Tetragonal Sr2PdGa10 from first principles

The starting structure is a guess, made by putting other elements into another crystal's structure, and relaxing or resizing it with learned potentials.

Method
r2SCAN: meta-GGA DFT (our DFT code), gave the structure
PET-OMAD-S: machine-learned potential, relaxed for itself

Computing times, on virtual CPUs of a shared AMD EPYC server
Method | k-points | One run
r2SCAN (our DFT code) | 7×7×7 | 1.8 min on 1 CPU
r2SCAN (VASP) | 7×7×7 | not given
r2SCAN+rVV10 (our DFT code) | 7×7×7 | 41 s on 2 CPUs
HSE06 (our DFT code) | 7×7×7 | 56 s on 16 CPUs
PET-OMAD-S | n/a | under 1 s on 1 CPU
One run is the wall time to compute the 13-atom cell from scratch, at fixed geometry with those k-points, plus any analysis of its bands, orbitals and charges, which differs between methods.

The density of states is a broadened average over interpolated bands, and can be 20% or more from the value at the Fermi level itself.

Properties
Method | Formation energy (eV/atom) | Volume per atom (Å³) | Density of states within 0.4 eV of E_F (states/eV per atom)
r2SCAN | −0.490 | 19.97 | 0.25
PET-OMAD-S | −0.453 | 19.65 | n/a

It has no band gap in r2SCAN. It has none in HSE06 either. With 9×9×9 k-points in place of 7×7×7, r2SCAN gives a density of states within 0.4 eV of E_F of 0.27 states/eV per atom.

Stability
At 0 K, PET-OMAD-S finds a vibration that is very soft or unstable.

Structure
data_Sr2PdGa10
_symmetry_space_group_name_H-M 'I4/mmm'
_symmetry_Int_Tables_number 139
_cell_length_a 4.393
_cell_length_b 4.393
_cell_length_c 26.907
_cell_angle_alpha 90
_cell_angle_beta 90
_cell_angle_gamma 90
loop_
_atom_site_label
_atom_site_fract_x
_atom_site_fract_y
_atom_site_fract_z
Ga1 0 0.5 0.25
Ga2 0 0 0.3032
Ga3 0 0 0.3961
Ga4 0 0.5 0.0507
Sr1 0 0 0.1477
Pd1 0 0 0